Relaxed structures from a DFT study of Al on N's site in AlN (P63mc)

They can include metastable forms, forms that only their symmetry keeps from distorting, and reference structures, such as a clean host or a free molecule. Many lattices were held, and may come from another functional. Learned potentials proposed many of the starting structures, and made any amorphous part.

A supercell with the defect (81 Al and 79 N atoms, charge -1, net moment 1 μB), relaxed in HSE06:
160
Lattice="-12.4285 0 0 6.2142 -5.3817 9.9579 -1.5536 13.4542 0" pbc="T T T"
Al -12.423 1.798 0.013
Al -9.32 1.791 0.001
Al -6.224 1.803 0.021
Al -3.105 1.814 0.028
Al -7.778 4.484 0
Al -4.662 4.485 0.01
Al -6.221 7.157 0.014
Al -3.102 7.158 0.014
Al -7.781 9.862 0.018
Al -1.539 9.861 0.017
Al -12.424 12.558 0.013
Al -9.327 12.556 0.017
N -10.872 4.383 1.715
N -9.24 7.229 1.723
N -0.07 7.222 1.731
N -10.868 -0.904 1.905
N -7.772 -0.902 1.91
N -4.654 -0.886 1.879
N -1.561 -0.9 1.875
N -9.318 1.783 1.895
N -6.224 1.804 1.915
N -3.104 1.812 1.918
N 0.004 1.784 1.902
N -7.787 4.493 1.905
N -4.662 4.482 1.91
N -1.533 4.494 1.905
N -6.214 7.163 1.905
N -3.104 7.165 1.906
N -10.874 9.851 1.895
N -7.767 9.872 1.905
N -4.66 9.866 1.875
N -1.549 9.868 1.905
Al -10.866 6.276 2.012
Al -10.871 0.89 2.489
Al -7.772 0.892 2.492
Al -4.66 0.906 2.478
Al -1.554 0.891 2.473
Al -9.353 3.592 2.493
Al -6.231 3.601 2.5
Al -3.091 3.606 2.503
Al 0.032 3.594 2.495
Al -7.802 6.298 2.491
Al -4.66 6.28 2.488
Al -1.517 6.298 2.491
Al -9.321 8.948 2.491
Al 0.003 8.945 2.495
Al -6.213 8.967 2.469
Al -3.107 8.969 2.471
Al -10.876 11.642 2.496
Al -7.757 11.666 2.473
Al -4.663 11.657 2.462
Al -1.56 11.662 2.471
Al 1.553 6.219 4.284
N -9.322 -1.808 4.393
N -6.177 -1.752 4.374
N -3.119 -1.797 4.372
N -0.026 -1.757 4.373
N -7.743 0.857 4.386
N -4.656 0.924 4.383
N -1.591 0.865 4.373
N 1.555 0.859 4.391
N -0.054 3.445 4.391
N -9.281 3.455 4.391
N -6.231 3.605 4.398
N -3.093 3.615 4.399
N -7.728 6.315 4.399
N -4.661 6.285 4.382
N -1.595 6.319 4.399
N -6.199 8.975 4.378
N -3.121 8.982 4.384
N -9.24 9.103 4.386
N -0.077 9.089 4.395
Al -7.759 -0.925 4.958
Al -4.645 -0.865 4.963
Al -1.577 -0.902 4.957
Al 1.552 -0.924 4.976
Al -9.294 1.709 4.98
Al -0.032 1.702 4.974
Al -6.22 1.804 4.964
Al -3.102 1.816 4.96
Al -7.822 4.505 4.978
Al -4.663 4.496 4.962
Al -1.5 4.508 4.979
Al -6.183 7.184 4.978
Al -3.14 7.188 4.979
Al 1.555 9.839 4.986
Al -7.707 9.935 4.969
Al -4.664 9.869 4.965
Al -1.606 9.935 4.981
Al 1.54 4.145 5.145
Al -9.125 7.393 5.136
Al -0.199 7.381 5.153
N -1.556 -0.908 6.85
N -6.195 -3.578 6.87
N -3.107 -3.598 6.863
N -0.017 -3.567 6.89
N 3.108 -3.59 6.899
N -7.768 -0.915 6.852
N -4.653 -0.89 6.87
N 1.55 -0.909 6.882
N -6.217 1.795 6.871
N -3.103 1.801 6.869
N -0.006 1.758 6.874
N 3.112 1.758 6.878
N -7.786 4.489 6.881
N -4.662 4.499 6.854
N -1.535 4.493 6.882
N -6.202 7.176 6.883
N -3.119 7.179 6.885
N 1.553 4.346 7.029
N -9.237 7.235 7.004
N -0.087 7.24 7.016
Al 1.551 6.262 7.287
Al -6.217 -1.794 7.437
Al -3.095 -1.808 7.432
Al -7.77 0.87 7.439
Al -4.657 0.905 7.444
Al -1.553 0.874 7.439
Al -6.217 3.607 7.427
Al -3.105 3.611 7.425
Al -0.01 -1.783 7.478
Al 3.108 -1.794 7.469
Al 1.553 0.885 7.475
Al -0.031 3.539 7.524
Al 3.136 3.539 7.523
Al -7.738 6.272 7.513
Al -4.661 6.281 7.474
Al -1.585 6.273 7.519
Al -6.212 8.968 7.47
Al -3.11 8.97 7.476
Al -0.013 9.018 7.533
Al 3.121 9.013 7.526
N -6.239 -1.81 9.316
N -3.079 -1.817 9.312
N -1.533 0.872 9.318
N 4.642 0.875 9.32
N -6.21 3.617 9.311
N -3.111 3.621 9.309
N 1.551 6.272 9.305
N -4.66 -4.485 9.368
N -1.551 -4.489 9.376
N 1.552 -4.452 9.415
N 4.658 -4.461 9.408
N -0.004 -1.788 9.379
N 3.107 -1.784 9.374
N -4.658 0.897 9.357
N 1.553 0.893 9.375
N -0.029 3.564 9.406
N 3.135 3.565 9.406
N -7.751 6.27 9.399
N -4.661 6.282 9.373
N -1.57 6.272 9.404
Al -4.657 -0.959 9.836
Al -6.261 1.824 9.843
Al -3.056 1.828 9.838
Al -4.661 4.481 9.947
Al 1.553 4.487 9.912
Al 0.014 7.172 9.919
Al 3.092 7.166 9.917
Al 4.67 -0.897 9.956
